Relaxed structures from a DFT study of these cases:
- a 2-atom Mg cluster on Si(111), with one H on each top Si atom
- a single Mg adatom on Si(111), with one H on each top Si atom
- a 3-atom Mg cluster on Si(111), with one H on each top Si atom
- a 4-atom Mg cluster on Si(111), with one H on each top Si atom
- a 5-atom Mg cluster on Si(111), with one H on each top Si atom
- a 6-atom Mg cluster on Si(111), with one H on each top Si atom

They can include metastable forms and reference structures, such as a clean host or a free molecule. Learned potentials proposed many of the starting structures, and made any amorphous part.

A slab (H18Mg5Si54), relaxed in r2SCAN+rVV10 with the first 27 atoms held:
77
Lattice="11.531 0 0 -5.7655 9.9861 0 0 0 28.5" pbc="T T F"
H 1.922 1.11 2
H 5.766 1.11 2
H 9.609 1.11 2
H 0 4.438 2
H 3.844 4.438 2
H 7.687 4.438 2
H -1.922 7.767 2
H 1.922 7.767 2
H 5.766 7.767 2
Si 1.922 1.11 3.496
Si 5.766 1.11 3.496
Si 9.609 1.11 3.496
Si 0 4.438 3.496
Si 3.844 4.438 3.496
Si 7.687 4.438 3.496
Si -1.922 7.767 3.496
Si 1.922 7.767 3.496
Si 5.766 7.767 3.496
Si 0 0 4.28
Si 3.844 0 4.28
Si 7.687 0 4.28
Si -1.922 3.329 4.28
Si 1.922 3.329 4.28
Si 5.766 3.329 4.28
Si -3.844 6.657 4.28
Si 0 6.657 4.28
Si 3.844 6.657 4.28
Si 0.001 -0.001 6.627
Si 3.844 0 6.626
Si -1.922 3.329 6.627
Si 1.921 3.328 6.62
Si 5.766 3.33 6.628
Si -3.844 6.657 6.628
Si 0 6.657 6.626
Si 3.845 6.656 6.628
Si 1.92 9.985 6.629
Si 0.003 2.22 7.407
Si 3.841 2.22 7.402
Si 7.689 2.219 7.412
Si -1.92 5.548 7.412
Si 1.922 5.543 7.402
Si 5.767 5.548 7.418
Si -3.842 8.876 7.412
Si -0.002 8.874 7.411
Si 3.845 8.876 7.411
Si 3.84 2.225 9.746
Si 1.927 5.539 9.746
Si 0.015 2.226 9.756
Si 7.683 2.224 9.763
Si -1.918 5.545 9.762
Si 5.766 5.546 9.77
Si -3.842 8.878 9.762
Si 0.003 8.876 9.762
Si 3.848 8.867 9.762
Si 1.93 1.11 10.522
Si 5.757 1.114 10.505
Si 9.618 1.112 10.487
Si 0.006 4.442 10.522
Si 3.845 4.436 10.527
Si 7.692 4.44 10.531
Si -1.919 7.766 10.517
Si 1.924 7.753 10.506
Si 5.772 7.766 10.53
H 1.933 1.115 12.018
H 5.729 1.144 12.006
H 9.614 1.109 12.007
H 0.012 4.442 12.019
H 3.836 4.431 12.024
H 7.698 4.435 12.027
H 1.937 7.714 12.007
H -1.911 7.771 12.02
H 5.771 7.774 12.027
Mg 8.337 0.377 13.946
Mg 0.019 8.896 14.282
Mg 5.78 2.044 14.882
Mg 2.722 7.326 14.903
Mg 1.528 9.772 16.715

A slab (H18Mg5Si54), relaxed in r2SCAN+rVV10 with the first 27 atoms held:
77
Lattice="11.531 0 0 -5.7655 9.9861 0 0 0 28.5" pbc="T T F"
H 1.922 1.11 2
H 5.766 1.11 2
H 9.609 1.11 2
H 0 4.438 2
H 3.844 4.438 2
H 7.687 4.438 2
H -1.922 7.767 2
H 1.922 7.767 2
H 5.766 7.767 2
Si 1.922 1.11 3.496
Si 5.766 1.11 3.496
Si 9.609 1.11 3.496
Si 0 4.438 3.496
Si 3.844 4.438 3.496
Si 7.687 4.438 3.496
Si -1.922 7.767 3.496
Si 1.922 7.767 3.496
Si 5.766 7.767 3.496
Si 0 0 4.28
Si 3.844 0 4.28
Si 7.687 0 4.28
Si -1.922 3.329 4.28
Si 1.922 3.329 4.28
Si 5.766 3.329 4.28
Si -3.844 6.657 4.28
Si 0 6.657 4.28
Si 3.844 6.657 4.28
Si 7.689 0.008 6.633
Si 1.923 3.323 6.62
Si 5.775 3.327 6.635
Si 9.601 3.324 6.632
Si -0.011 6.645 6.617
Si -3.837 6.655 6.632
Si 3.85 6.675 6.628
Si -1.927 9.984 6.634
Si 5.764 9.984 6.629
Si 0.001 2.219 7.394
Si 3.847 2.224 7.415
Si -1.922 5.539 7.43
Si 1.926 5.55 7.369
Si 5.764 5.551 7.403
Si -3.849 8.873 7.428
Si 0.002 8.862 7.383
Si 3.84 8.892 7.437
Si 7.686 2.217 7.457
Si -0.052 2.183 9.735
Si 1.906 5.564 9.709
Si -0.011 8.838 9.723
Si 3.831 2.21 9.778
Si 7.725 2.248 9.823
Si -1.981 5.511 9.789
Si 5.83 5.539 9.753
Si -3.847 8.873 9.789
Si 3.839 8.952 9.802
Si 3.845 4.468 10.432
Si 1.889 1.12 10.521
Si 5.771 1.074 10.454
Si 0.002 4.418 10.455
Si -1.924 7.74 10.522
Si 1.926 7.768 10.497
Si 5.739 7.767 10.518
Si 9.604 1.148 10.749
Si 7.671 4.426 10.745
H 5.665 0.893 11.958
H 1.881 1.147 12.022
H 0.082 4.375 11.97
H 3.822 4.529 11.972
H 1.884 7.696 11.996
H -1.892 7.76 12.024
H 5.725 7.751 12.027
Mg 5.768 4.351 12.853
Mg -1.199 2.472 13.093
Mg 7.043 1.764 13.286
Mg 3.49 9.877 13.336
Mg 8.446 4.635 13.379
H 10.774 0.878 13.932
H 6.89 5.527 13.867

A slab (H18Mg5Si54), relaxed in r2SCAN+rVV10 with the first 27 atoms held:
77
Lattice="11.531 0 0 -5.7655 9.9861 0 0 0 28.5" pbc="T T F"
H 1.922 1.11 2
H 5.766 1.11 2
H 9.609 1.11 2
H 0 4.438 2
H 3.844 4.438 2
H 7.687 4.438 2
H -1.922 7.767 2
H 1.922 7.767 2
H 5.766 7.767 2
Si 1.922 1.11 3.496
Si 5.766 1.11 3.496
Si 9.609 1.11 3.496
Si 0 4.438 3.496
Si 3.844 4.438 3.496
Si 7.687 4.438 3.496
Si -1.922 7.767 3.496
Si 1.922 7.767 3.496
Si 5.766 7.767 3.496
Si 0 0 4.28
Si 3.844 0 4.28
Si 7.687 0 4.28
Si -1.922 3.329 4.28
Si 1.922 3.329 4.28
Si 5.766 3.329 4.28
Si -3.844 6.657 4.28
Si 0 6.657 4.28
Si 3.844 6.657 4.28
Si 3.843 -0.001 6.63
Si -1.921 3.334 6.633
Si 1.923 3.332 6.631
Si 5.765 3.333 6.631
Si -0.001 6.653 6.635
Si 3.844 6.65 6.628
Si 7.688 6.653 6.635
Si -5.763 9.982 6.616
Si 1.919 9.981 6.616
Si 0.001 2.212 7.396
Si 3.845 2.22 7.415
Si 7.687 2.211 7.394
Si -1.922 5.55 7.444
Si 1.922 5.549 7.432
Si 5.766 5.549 7.435
Si -3.847 8.875 7.407
Si 0.004 8.874 7.407
Si 3.844 8.875 7.377
Si 0.002 2.198 9.741
Si 7.69 2.199 9.737
Si 3.846 8.877 9.712
Si 3.846 2.218 9.767
Si -1.921 5.541 9.815
Si 1.922 5.551 9.796
Si 5.768 5.55 9.8
Si -3.853 8.875 9.757
Si 0.013 8.876 9.757
Si 1.924 1.103 10.518
Si 5.769 1.104 10.519
Si 9.611 1.093 10.499
Si 0.006 4.41 10.52
Si 3.844 4.432 10.544
Si 7.686 4.409 10.524
Si -1.92 7.783 10.513
Si 1.941 7.782 10.524
Si 5.75 7.782 10.525
H 1.916 1.1 12.019
H 5.775 1.101 12.019
H 9.608 1.069 12
H 0.026 4.203 12.037
H 7.696 4.163 12.038
H 3.841 4.417 12.046
H -1.915 7.808 12.029
H 1.996 7.837 12.018
H 5.698 7.835 12.02
Mg -3.537 6.324 13.398
Mg -0.296 6.291 13.457
Mg -1.97 3.504 13.813
Mg 1.121 3.725 14.098
Mg 6.48 3.807 14.066

A slab (H18Mg5Si54), relaxed in PBEsol with the first 27 atoms held:
77
Lattice="11.531 0 0 -5.7655 9.9861 0 0 0 28.5" pbc="T T F"
H 1.922 1.11 2
H 5.766 1.11 2
H 9.609 1.11 2
H 0 4.438 2
H 3.844 4.438 2
H 7.687 4.438 2
H -1.922 7.767 2
H 1.922 7.767 2
H 5.766 7.767 2
Si 1.922 1.11 3.496
Si 5.766 1.11 3.496
Si 9.609 1.11 3.496
Si 0 4.438 3.496
Si 3.844 4.438 3.496
Si 7.687 4.438 3.496
Si -1.922 7.767 3.496
Si 1.922 7.767 3.496
Si 5.766 7.767 3.496
Si 0 0 4.28
Si 3.844 0 4.28
Si 7.687 0 4.28
Si -1.922 3.329 4.28
Si 1.922 3.329 4.28
Si 5.766 3.329 4.28
Si -3.844 6.657 4.28
Si 0 6.657 4.28
Si 3.844 6.657 4.28
Si -1.911 3.333 6.63
Si 1.922 3.332 6.632
Si 5.77 3.336 6.623
Si -0.001 6.638 6.632
Si 3.833 6.645 6.621
Si 7.689 6.642 6.627
Si -1.919 9.983 6.628
Si 1.92 9.975 6.612
Si 5.764 9.985 6.624
Si 0.005 2.213 7.422
Si 3.85 2.222 7.402
Si 7.694 2.21 7.367
Si -1.925 5.543 7.445
Si 1.921 5.542 7.442
Si 5.757 5.554 7.413
Si -3.846 8.865 7.387
Si 0.004 8.863 7.396
Si 3.842 8.867 7.378
Si 7.7 2.231 9.702
Si -3.842 8.853 9.732
Si 0.04 8.88 9.743
Si 3.843 8.879 9.716
Si 3.876 2.232 9.751
Si 0.018 2.28 9.792
Si -1.83 5.497 9.807
Si 1.87 5.513 9.801
Si 5.79 5.547 9.769
Si 1.951 1.092 10.462
Si 5.794 1.114 10.499
Si 9.606 1.112 10.49
Si 7.715 4.435 10.51
Si 3.85 4.452 10.507
Si -1.897 7.764 10.455
Si 1.945 7.751 10.508
Si 5.755 7.777 10.505
Si 0.023 4.426 10.803
H 9.538 0.93 12.029
H 1.969 1.058 11.993
H 5.809 1.123 12.012
H -1.665 3.324 12.012
H 7.426 3.906 11.995
H 3.93 4.418 12.04
H -1.914 7.84 11.989
H 1.952 7.804 12.017
H 5.726 7.841 12.014
Mg -0.05 2.115 12.763
Mg -3.3 6.205 12.858
Mg -0.81 4.751 13.308
Mg 8.539 2.858 13.365
Mg 5.986 4.541 13.588

A slab (H18Mg5Si54), relaxed in rev-vdW-DF2 with the first 27 atoms held:
77
Lattice="11.531 0 0 -5.7655 9.9861 0 0 0 28.5" pbc="T T F"
H 1.922 1.11 2
H 5.766 1.11 2
H 9.609 1.11 2
H 0 4.438 2
H 3.844 4.438 2
H 7.687 4.438 2
H -1.922 7.767 2
H 1.922 7.767 2
H 5.766 7.767 2
Si 1.922 1.11 3.496
Si 5.766 1.11 3.496
Si 9.609 1.11 3.496
Si 0 4.438 3.496
Si 3.844 4.438 3.496
Si 7.687 4.438 3.496
Si -1.922 7.767 3.496
Si 1.922 7.767 3.496
Si 5.766 7.767 3.496
Si 0 0 4.28
Si 3.844 0 4.28
Si 7.687 0 4.28
Si -1.922 3.329 4.28
Si 1.922 3.329 4.28
Si 5.766 3.329 4.28
Si -3.844 6.657 4.28
Si 0 6.657 4.28
Si 3.844 6.657 4.28
Si 3.843 0 6.639
Si 7.686 -0.001 6.63
Si -1.922 3.333 6.642
Si 1.923 3.33 6.639
Si 5.765 3.33 6.639
Si -3.843 6.656 6.639
Si -0.001 6.656 6.638
Si 3.843 6.656 6.632
Si -5.764 9.985 6.631
Si 0 2.216 7.426
Si 3.844 2.219 7.435
Si 7.686 2.216 7.425
Si -1.922 5.551 7.447
Si 1.923 5.551 7.433
Si 5.763 5.551 7.433
Si -3.846 8.875 7.429
Si 0.002 8.876 7.425
Si 3.843 8.877 7.411
Si 0.001 2.204 9.785
Si 3.844 2.218 9.796
Si 7.686 2.204 9.783
Si -1.923 5.547 9.816
Si 5.762 5.549 9.795
Si 1.923 5.55 9.794
Si -3.849 8.869 9.788
Si 0.007 8.872 9.781
Si 3.845 8.871 9.761
Si 9.609 1.094 10.546
Si 0.005 4.427 10.543
Si 7.681 4.425 10.543
Si 1.924 1.099 10.557
Si 5.764 1.099 10.557
Si 3.842 4.437 10.565
Si -1.919 7.776 10.555
Si 1.932 7.772 10.553
Si 5.755 7.769 10.558
H 1.921 1.1 12.068
H 5.767 1.094 12.067
H 9.605 1.081 12.057
H 0.041 4.369 12.068
H 3.842 4.438 12.075
H 7.654 4.354 12.067
H -1.908 7.788 12.069
H 1.945 7.785 12.062
H 5.736 7.779 12.066
Mg -1.945 3.478 13.821
Mg -0.168 6.321 13.919
Mg -3.549 6.361 13.895
Mg 1.218 3.508 14.166
Mg 6.438 3.644 14.162

A slab (H18Mg5Si54, net moment 0.1 μB), relaxed in PBEsol with the first 27 atoms held:
77
Lattice="11.531 0 0 -5.7655 9.9861 0 0 0 28.5" pbc="T T F"
H 1.922 1.11 2
H 5.766 1.11 2
H 9.609 1.11 2
H 0 4.438 2
H 3.844 4.438 2
H 7.687 4.438 2
H -1.922 7.767 2
H 1.922 7.767 2
H 5.766 7.767 2
Si 1.922 1.11 3.496
Si 5.766 1.11 3.496
Si 9.609 1.11 3.496
Si 0 4.438 3.496
Si 3.844 4.438 3.496
Si 7.687 4.438 3.496
Si -1.922 7.767 3.496
Si 1.922 7.767 3.496
Si 5.766 7.767 3.496
Si 0 0 4.28
Si 3.844 0 4.28
Si 7.687 0 4.28
Si -1.922 3.329 4.28
Si 1.922 3.329 4.28
Si 5.766 3.329 4.28
Si -3.844 6.657 4.28
Si 0 6.657 4.28
Si 3.844 6.657 4.28
Si 0.001 0.001 6.626
Si 3.845 0.001 6.627
Si 7.688 0.002 6.626
Si 1.92 3.332 6.624
Si 5.767 3.329 6.626
Si 9.6 3.324 6.631
Si -3.843 6.659 6.626
Si 0.001 6.654 6.625
Si 3.84 6.655 6.618
Si -0.001 2.222 7.403
Si 3.843 2.222 7.401
Si 7.678 2.214 7.425
Si -1.92 5.546 7.403
Si 1.923 5.549 7.41
Si 5.761 5.551 7.392
Si -3.843 8.878 7.407
Si 0.002 8.875 7.401
Si 3.843 8.871 7.391
Si 3.835 2.231 9.749
Si 5.76 5.561 9.733
Si 0.005 8.865 9.749
Si 3.851 8.867 9.733
Si 0.008 2.22 9.751
Si 7.701 2.228 9.792
Si -1.918 5.556 9.752
Si 1.934 5.556 9.764
Si -3.842 8.878 9.757
Si 1.925 1.11 10.517
Si 5.755 1.105 10.478
Si 9.629 1.094 10.5
Si 0.004 4.442 10.498
Si 3.855 4.445 10.516
Si 7.682 4.465 10.501
Si -1.921 7.772 10.517
Si 1.933 7.775 10.516
Si 5.768 7.77 10.516
H 9.682 0.996 12.03
H 1.926 1.118 12.025
H 5.752 1.103 12.016
H -0.025 4.425 12.027
H 3.873 4.44 12.026
H 7.624 4.561 12.031
H -1.914 7.769 12.025
H 1.938 7.794 12.026
H 5.76 7.766 12.027
Mg 7.381 2.039 13.423
Mg -1.597 3.51 13.817
Mg 9.863 0.406 14.465
Mg 7.215 5.002 14.471
Mg 8.37 2.605 16.279

A slab (H18Mg5Si54), relaxed in rev-vdW-DF2 with the first 27 atoms held:
77
Lattice="11.531 0 0 -5.7655 9.9861 0 0 0 28.5" pbc="T T F"
H 1.922 1.11 2
H 5.766 1.11 2
H 9.609 1.11 2
H 0 4.438 2
H 3.844 4.438 2
H 7.687 4.438 2
H -1.922 7.767 2
H 1.922 7.767 2
H 5.766 7.767 2
Si 1.922 1.11 3.496
Si 5.766 1.11 3.496
Si 9.609 1.11 3.496
Si 0 4.438 3.496
Si 3.844 4.438 3.496
Si 7.687 4.438 3.496
Si -1.922 7.767 3.496
Si 1.922 7.767 3.496
Si 5.766 7.767 3.496
Si 0 0 4.28
Si 3.844 0 4.28
Si 7.687 0 4.28
Si -1.922 3.329 4.28
Si 1.922 3.329 4.28
Si 5.766 3.329 4.28
Si -3.844 6.657 4.28
Si 0 6.657 4.28
Si 3.844 6.657 4.28
Si 0.001 0 6.639
Si 3.844 0 6.639
Si 7.688 0.001 6.638
Si 1.921 3.331 6.636
Si 5.766 3.33 6.638
Si 9.606 3.328 6.64
Si -3.844 6.659 6.639
Si 0.001 6.656 6.636
Si 3.842 6.657 6.633
Si 0.001 2.221 7.43
Si 3.842 2.222 7.428
Si 7.684 2.218 7.438
Si -1.921 5.549 7.431
Si 1.923 5.549 7.433
Si 5.762 5.55 7.426
Si -3.843 8.878 7.436
Si 0.001 8.874 7.428
Si 3.843 8.873 7.426
Si 0.004 2.222 9.79
Si 3.836 2.227 9.786
Si 7.695 2.225 9.802
Si -1.919 5.552 9.79
Si 1.929 5.553 9.795
Si 5.763 5.555 9.782
Si -3.844 8.878 9.799
Si 0.002 8.867 9.785
Si 3.848 8.873 9.782
Si 5.758 1.107 10.525
Si 1.923 1.112 10.566
Si 9.618 1.103 10.551
Si 0.004 4.442 10.554
Si 3.849 4.443 10.564
Si 7.684 4.452 10.552
Si -1.921 7.769 10.566
Si 1.927 7.772 10.564
Si 5.765 7.768 10.567
H 1.927 1.121 12.074
H 5.777 1.118 12.053
H 9.641 1.062 12.065
H -0.007 4.436 12.067
H 3.856 4.44 12.073
H 7.66 4.493 12.065
H -1.911 7.77 12.074
H 1.928 7.779 12.072
H 5.758 7.765 12.075
Mg 7.142 1.905 13.966
Mg -1.782 3.408 14.264
Mg 9.751 0.169 14.794
Mg 6.948 5.03 14.799
Mg 8.222 2.525 16.77

A slab (H18Mg6Si54), relaxed in r2SCAN+rVV10 with the first 27 atoms held:
78
Lattice="11.531 0 0 -5.7655 9.9861 0 0 0 28.5" pbc="T T F"
H 1.922 1.11 2
H 5.766 1.11 2
H 9.609 1.11 2
H 0 4.438 2
H 3.844 4.438 2
H 7.687 4.438 2
H -1.922 7.767 2
H 1.922 7.767 2
H 5.766 7.767 2
Si 1.922 1.11 3.496
Si 5.766 1.11 3.496
Si 9.609 1.11 3.496
Si 0 4.438 3.496
Si 3.844 4.438 3.496
Si 7.687 4.438 3.496
Si -1.922 7.767 3.496
Si 1.922 7.767 3.496
Si 5.766 7.767 3.496
Si 0 0 4.28
Si 3.844 0 4.28
Si 7.687 0 4.28
Si -1.922 3.329 4.28
Si 1.922 3.329 4.28
Si 5.766 3.329 4.28
Si -3.844 6.657 4.28
Si 0 6.657 4.28
Si 3.844 6.657 4.28
Si 3.842 0.001 6.639
Si 7.687 0.005 6.633
Si 11.527 0.003 6.633
Si 1.918 3.331 6.633
Si 5.768 3.329 6.635
Si 9.606 3.33 6.635
Si -3.843 6.655 6.635
Si -0.004 6.655 6.633
Si 3.845 6.656 6.639
Si -0.007 2.223 7.43
Si 3.838 2.227 7.427
Si 7.686 2.224 7.439
Si -1.927 5.547 7.439
Si 5.768 5.547 7.438
Si 1.915 5.55 7.426
Si -3.853 8.877 7.427
Si 0 8.876 7.421
Si 3.838 8.881 7.426
Si -0.02 2.231 9.789
Si 3.827 2.24 9.79
Si 7.673 2.234 9.804
Si -1.941 5.553 9.804
Si 1.905 5.558 9.78
Si 5.752 5.556 9.798
Si -3.87 8.881 9.789
Si -0.008 8.881 9.782
Si 3.826 8.886 9.78
Si 1.905 1.119 10.537
Si 5.74 1.115 10.54
Si -1.94 7.786 10.54
Si 9.592 1.115 10.562
Si -0.014 4.45 10.562
Si 3.822 4.463 10.567
Si 7.664 4.452 10.598
Si 1.912 7.773 10.557
Si 5.733 7.774 10.567
H 1.901 1.122 12.057
H 5.709 1.116 12.059
H 9.601 1.12 12.065
H -0.013 4.44 12.065
H 7.672 4.447 12.109
H 3.806 4.475 12.067
H -1.958 7.811 12.06
H 1.917 7.771 12.058
H 5.715 7.781 12.067
Mg -0.301 9.053 13.77
Mg 3.842 1.887 13.9
Mg -3.553 9.042 13.899
Mg 6.977 1.843 14.031
Mg -1.947 6.353 14.029
Mg 0.666 1.831 14.193

A slab (H18Mg6Si54), relaxed in r2SCAN+rVV10 with the first 27 atoms held:
78
Lattice="11.531 0 0 -5.7655 9.9861 0 0 0 28.5" pbc="T T F"
H 1.922 1.11 2
H 5.766 1.11 2
H 9.609 1.11 2
H 0 4.438 2
H 3.844 4.438 2
H 7.687 4.438 2
H -1.922 7.767 2
H 1.922 7.767 2
H 5.766 7.767 2
Si 1.922 1.11 3.496
Si 5.766 1.11 3.496
Si 9.609 1.11 3.496
Si 0 4.438 3.496
Si 3.844 4.438 3.496
Si 7.687 4.438 3.496
Si -1.922 7.767 3.496
Si 1.922 7.767 3.496
Si 5.766 7.767 3.496
Si 0 0 4.28
Si 3.844 0 4.28
Si 7.687 0 4.28
Si -1.922 3.329 4.28
Si 1.922 3.329 4.28
Si 5.766 3.329 4.28
Si -3.844 6.657 4.28
Si 0 6.657 4.28
Si 3.844 6.657 4.28
Si 0.001 0 6.636
Si 7.686 0.001 6.635
Si 1.918 3.331 6.632
Si 5.768 3.333 6.629
Si 9.609 3.326 6.626
Si 0.003 6.659 6.626
Si 3.844 6.657 6.636
Si 7.685 6.659 6.624
Si -1.925 9.982 6.629
Si -0.004 2.221 7.431
Si 3.843 2.219 7.403
Si 7.685 2.223 7.424
Si -1.924 5.549 7.395
Si 1.918 5.55 7.431
Si 5.768 5.551 7.428
Si -3.846 8.873 7.428
Si -0.004 8.877 7.424
Si 3.842 8.877 7.432
Si -1.934 5.555 9.735
Si -0.013 2.232 9.79
Si 3.836 2.223 9.751
Si 7.68 2.234 9.778
Si 1.904 5.552 9.789
Si 5.761 5.559 9.789
Si -3.855 8.875 9.788
Si -0.017 8.875 9.778
Si 3.834 8.882 9.79
Si 1.919 1.12 10.52
Si 5.752 1.117 10.516
Si 9.594 1.118 10.55
Si 3.833 4.435 10.52
Si -0.031 4.456 10.547
Si 7.689 4.456 10.543
Si -1.936 7.757 10.542
Si 1.907 7.776 10.55
Si 5.75 7.777 10.579
H 1.948 1.113 12.044
H 5.741 1.124 12.036
H 9.582 1.123 12.049
H 3.849 4.412 12.044
H -0.083 4.486 12.041
H 7.725 4.474 12.039
H -1.934 7.717 12.039
H 1.896 7.783 12.049
H 5.745 7.779 12.082
Mg 2.182 3.186 13.706
Mg 3.798 0.35 13.816
Mg 5.446 3.19 13.812
Mg 0.732 0.503 13.988
Mg 3.792 5.777 13.984
Mg 6.891 0.454 14.132

A slab (H18Mg6Si54), relaxed in r2SCAN+rVV10 with the first 27 atoms held:
78
Lattice="11.531 0 0 -5.7655 9.9861 0 0 0 28.5" pbc="T T F"
H 1.922 1.11 2
H 5.766 1.11 2
H 9.609 1.11 2
H 0 4.438 2
H 3.844 4.438 2
H 7.687 4.438 2
H -1.922 7.767 2
H 1.922 7.767 2
H 5.766 7.767 2
Si 1.922 1.11 3.496
Si 5.766 1.11 3.496
Si 9.609 1.11 3.496
Si 0 4.438 3.496
Si 3.844 4.438 3.496
Si 7.687 4.438 3.496
Si -1.922 7.767 3.496
Si 1.922 7.767 3.496
Si 5.766 7.767 3.496
Si 0 0 4.28
Si 3.844 0 4.28
Si 7.687 0 4.28
Si -1.922 3.329 4.28
Si 1.922 3.329 4.28
Si 5.766 3.329 4.28
Si -3.844 6.657 4.28
Si 0 6.657 4.28
Si 3.844 6.657 4.28
Si 3.84 0.001 6.632
Si 7.686 0.004 6.633
Si 11.527 0.002 6.638
Si -1.924 3.333 6.635
Si 1.922 3.331 6.631
Si 5.76 3.333 6.63
Si -0.003 6.659 6.636
Si 3.841 6.662 6.635
Si 7.683 6.661 6.637
Si -0.002 2.226 7.426
Si 3.839 2.22 7.424
Si 7.678 2.227 7.42
Si -1.929 5.553 7.432
Si 1.919 5.55 7.427
Si 5.758 5.551 7.43
Si -3.848 8.881 7.434
Si -0.004 8.883 7.422
Si 3.836 8.881 7.439
Si -0.006 2.237 9.781
Si 3.832 2.228 9.781
Si 7.668 2.233 9.771
Si -1.935 5.557 9.79
Si 1.912 5.553 9.783
Si 5.75 5.552 9.786
Si -3.854 8.886 9.795
Si -0.01 8.891 9.776
Si 3.832 8.893 9.801
Si 9.593 1.142 10.53
Si -1.927 7.781 10.55
Si 1.901 7.773 10.545
Si 1.908 1.125 10.557
Si 5.751 1.122 10.554
Si 3.827 4.444 10.56
Si 7.67 4.447 10.556
Si -0.014 4.455 10.563
Si 5.753 7.771 10.551
H 9.579 1.189 12.036
H 1.902 1.135 12.06
H 5.75 1.125 12.052
H 3.825 4.445 12.059
H 7.661 4.438 12.057
H -0.012 4.46 12.061
H -1.919 7.782 12.052
H 1.877 7.784 12.052
H 5.764 7.758 12.061
Mg 2.754 9.463 14.077
Mg -3.899 6.957 14.264
Mg 5.916 9.63 14.273
Mg 4.539 6.829 14.694
Mg 9.837 2.121 14.921
Mg 4.11 9.447 16.774

A slab (H18Mg6Si54), relaxed in r2SCAN+rVV10 with the first 27 atoms held:
78
Lattice="11.531 0 0 -5.7655 9.9861 0 0 0 28.5" pbc="T T F"
H 1.922 1.11 2
H 5.766 1.11 2
H 9.609 1.11 2
H 0 4.438 2
H 3.844 4.438 2
H 7.687 4.438 2
H -1.922 7.767 2
H 1.922 7.767 2
H 5.766 7.767 2
Si 1.922 1.11 3.496
Si 5.766 1.11 3.496
Si 9.609 1.11 3.496
Si 0 4.438 3.496
Si 3.844 4.438 3.496
Si 7.687 4.438 3.496
Si -1.922 7.767 3.496
Si 1.922 7.767 3.496
Si 5.766 7.767 3.496
Si 0 0 4.28
Si 3.844 0 4.28
Si 7.687 0 4.28
Si -1.922 3.329 4.28
Si 1.922 3.329 4.28
Si 5.766 3.329 4.28
Si -3.844 6.657 4.28
Si 0 6.657 4.28
Si 3.844 6.657 4.28
Si 0 0.003 6.63
Si 3.839 0.002 6.628
Si 7.684 0.004 6.635
Si -1.923 3.331 6.636
Si 1.921 3.334 6.636
Si 5.764 3.33 6.635
Si -3.842 6.659 6.63
Si -0.001 6.659 6.636
Si 3.839 6.659 6.638
Si -0.002 2.222 7.427
Si 3.838 2.219 7.423
Si 7.683 2.223 7.433
Si -1.925 5.552 7.43
Si 1.916 5.552 7.446
Si 5.766 5.554 7.421
Si -3.849 8.878 7.422
Si -0.01 8.883 7.423
Si 3.842 8.883 7.423
Si -0.006 2.227 9.784
Si 3.835 2.216 9.777
Si 7.677 2.228 9.791
Si -1.93 5.558 9.787
Si 1.914 5.559 9.812
Si 5.767 5.557 9.776
Si -3.85 8.885 9.777
Si -0.021 8.892 9.775
Si 3.839 8.895 9.779
Si 3.849 4.437 10.528
Si 1.906 7.8 10.531
Si 5.754 7.779 10.546
Si 1.909 1.115 10.555
Si 5.753 1.119 10.561
Si 9.6 1.126 10.562
Si -0.016 4.443 10.562
Si 7.681 4.448 10.559
Si -1.936 7.778 10.557
H 3.906 4.424 12.036
H 5.743 7.778 12.05
H 1.908 7.859 12.038
H 1.911 1.115 12.055
H 5.741 1.114 12.059
H 9.603 1.127 12.059
H -0.037 4.434 12.065
H 7.672 4.455 12.058
H -1.941 7.789 12.055
Mg 3.612 6.53 13.765
Mg 2.233 3.689 14.293
Mg 0.429 6.489 14.324
Mg 5.207 4.114 14.924
Mg 2.096 8.966 14.995
Mg 2.622 5.913 16.532

A slab (H18Mg6Si54), relaxed in r2SCAN+rVV10 with the first 27 atoms held:
78
Lattice="11.531 0 0 -5.7655 9.9861 0 0 0 28.5" pbc="T T F"
H 1.922 1.11 2
H 5.766 1.11 2
H 9.609 1.11 2
H 0 4.438 2
H 3.844 4.438 2
H 7.687 4.438 2
H -1.922 7.767 2
H 1.922 7.767 2
H 5.766 7.767 2
Si 1.922 1.11 3.496
Si 5.766 1.11 3.496
Si 9.609 1.11 3.496
Si 0 4.438 3.496
Si 3.844 4.438 3.496
Si 7.687 4.438 3.496
Si -1.922 7.767 3.496
Si 1.922 7.767 3.496
Si 5.766 7.767 3.496
Si 0 0 4.28
Si 3.844 0 4.28
Si 7.687 0 4.28
Si -1.922 3.329 4.28
Si 1.922 3.329 4.28
Si 5.766 3.329 4.28
Si -3.844 6.657 4.28
Si 0 6.657 4.28
Si 3.844 6.657 4.28
Si -0.001 0.002 6.626
Si 3.844 0 6.63
Si 7.689 0.002 6.626
Si -1.922 3.329 6.629
Si 1.92 3.329 6.626
Si 5.768 3.329 6.626
Si -3.843 6.655 6.626
Si -0.001 6.655 6.626
Si 3.844 6.657 6.629
Si 0 2.219 7.416
Si 3.844 2.223 7.406
Si 7.689 2.219 7.418
Si -1.921 5.547 7.418
Si 1.921 5.546 7.412
Si 5.767 5.547 7.412
Si -3.847 8.874 7.405
Si 0.004 8.874 7.407
Si 3.844 8.878 7.412
Si -0.001 2.22 9.771
Si 3.844 2.228 9.759
Si 7.691 2.22 9.774
Si -1.921 5.544 9.774
Si 1.922 5.546 9.76
Si 5.767 5.547 9.759
Si -3.851 8.872 9.758
Si 0.009 8.871 9.76
Si 3.845 8.877 9.759
Si 1.929 1.105 10.506
Si 5.76 1.105 10.507
Si 9.612 1.104 10.533
Si 0.006 4.439 10.533
Si 3.845 4.446 10.525
Si 7.684 4.44 10.533
Si -1.921 7.774 10.507
Si 1.932 7.761 10.526
Si 5.76 7.762 10.525
H 1.945 1.096 12.026
H 5.738 1.094 12.031
H 9.615 1.107 12.034
H 0.005 4.435 12.035
H 3.845 4.448 12.024
H 7.685 4.439 12.034
H -1.924 7.799 12.031
H 1.936 7.759 12.025
H 5.758 7.761 12.024
Mg 3.865 1.878 13.833
Mg -3.535 9.027 13.833
Mg -0.267 9.033 13.819
Mg 0.743 1.788 14.087
Mg 6.979 1.782 14.056
Mg -1.892 6.381 14.056
